Relaxed point defects in BaSb2S4 (P21/c)

Each is one defect in a periodic cell, named by the atoms that it adds and removes. Nearby atoms may have rearranged, and its site needn't be the most stable one. Unless it was free, the lattice is the bulk crystal's, which may come from another functional.

Sb in place of one Ba atom (Ba15S64Sb33, charge +1), loosely relaxed in r2SCAN+rVV10:
112
Lattice="8.9771 -8.211 0.0348 8.9771 8.211 0.0348 -3.9754 0 20.1361" pbc="T T T"
Sb 3.167 2.813 0.12
Sb 12.131 2.805 0.142
Sb 8.193 -5.673 0.53
Sb 8.199 2.411 0.647
S 7.387 -1.232 0.813
S 7.465 6.972 0.837
S 3.862 -1.669 1.263
S 12.983 -1.725 1.476
S 9.864 4.057 1.528
S 9.846 -4.152 1.572
S 6.128 -4.536 1.712
S 6.143 3.606 1.725
Sb 14.469 0.086 2.286
Sb 5.422 -0.022 2.357
Sb 1.214 -0.177 2.55
Sb 10.313 -0.224 2.553
S 8.418 1.298 3.07
S 3.128 1.206 3.173
S 12.205 1.243 3.173
S 8.328 -6.848 3.26
Ba 3.552 -3.812 3.842
Ba 12.426 -3.881 3.956
Ba 8.001 -3.625 4.111
Ba 8.006 4.449 4.107
S 5.683 -1.29 4.402
S 14.93 -1.071 4.462
S 10.282 -1.445 4.677
S 0.993 -1.313 4.736
Sb 7.801 -7.86 5.528
S 5.892 -5.708 5.478
S 5.687 2.626 5.493
S 10.171 -5.415 5.803
S 10.287 2.823 5.756
Ba 7.959 0.434 6.069
Ba 3.387 0.331 6.332
Ba 12.465 0.332 6.359
S 3.901 -2.967 6.932
S 12.774 -2.851 6.98
S 7.514 5.481 6.98
S 7.584 -2.797 7.081
Sb 5.804 -4.402 7.63
Sb 5.681 3.923 7.594
Sb 10.491 -4.122 7.84
Sb 10.592 4.106 7.804
S 0.737 -0.34 8.227
S 9.823 -0.463 8.432
S 6.112 -0.057 8.617
S 15.099 0.019 8.559
S 3.065 2.432 8.876
S 12.053 2.433 8.923
S 8.537 2.869 9.321
Sb 7.793 6.589 9.362
S 8.556 -5.279 9.459
Sb 7.788 -1.666 9.537
Sb 3.817 -1.283 9.987
Sb 12.82 -1.263 9.996
Sb 1.165 1.245 10.121
Sb 10.15 1.299 10.199
Sb 6.199 -6.543 10.666
Sb 6.184 1.68 10.693
S 5.439 -2.87 10.806
S 5.455 5.366 10.799
S 1.929 -2.418 11.274
S 10.917 -2.405 11.291
S -1.113 0.042 11.505
S 7.863 0.059 11.589
S 4.157 0.451 11.765
S 13.123 0.477 11.784
Sb 3.441 4.126 12.329
Sb 3.429 -4.102 12.371
Sb 8.292 -3.912 12.584
Sb 8.276 4.314 12.568
S 6.42 -5.439 13.129
S 1.209 2.836 13.137
S 6.421 2.763 13.131
S 10.166 2.845 13.18
Ba 1.535 -0.359 13.888
Ba 10.524 -0.363 13.918
Ba 6.019 7.768 14.109
Ba 6.019 -0.461 14.157
S 3.72 -2.849 14.444
S 3.729 5.372 14.408
S 8.273 -2.674 14.728
S 8.262 5.544 14.703
S 3.73 1.406 15.572
S 12.71 1.438 15.592
S -0.702 1.263 15.779
S 8.268 1.254 15.832
Ba 6.002 -4.559 16.101
Ba 5.958 3.672 16.089
Ba 10.436 3.741 16.306
Ba 1.494 3.753 16.259
S 1.794 -1.265 17.079
S 10.808 -1.266 17.088
S 5.588 6.873 17.115
S 5.519 -1.39 17.175
Sb 3.675 0.2 17.704
Sb 12.698 0.192 17.702
Sb -0.421 0.015 17.838
Sb 8.603 -0.006 17.876
S 7.846 -3.609 18.545
S 7.832 4.548 18.486
S 4.131 -4.057 18.72
S 4.115 4.173 18.704
S 1.063 1.712 18.936
S 10.07 1.684 18.987
S 6.512 -6.933 19.439
S 6.542 1.219 19.455
Sb 5.828 5.78 19.543
Sb 5.844 -2.388 19.583
Sb 1.758 -2.779 20.104
Sb 10.843 -2.821 20.171
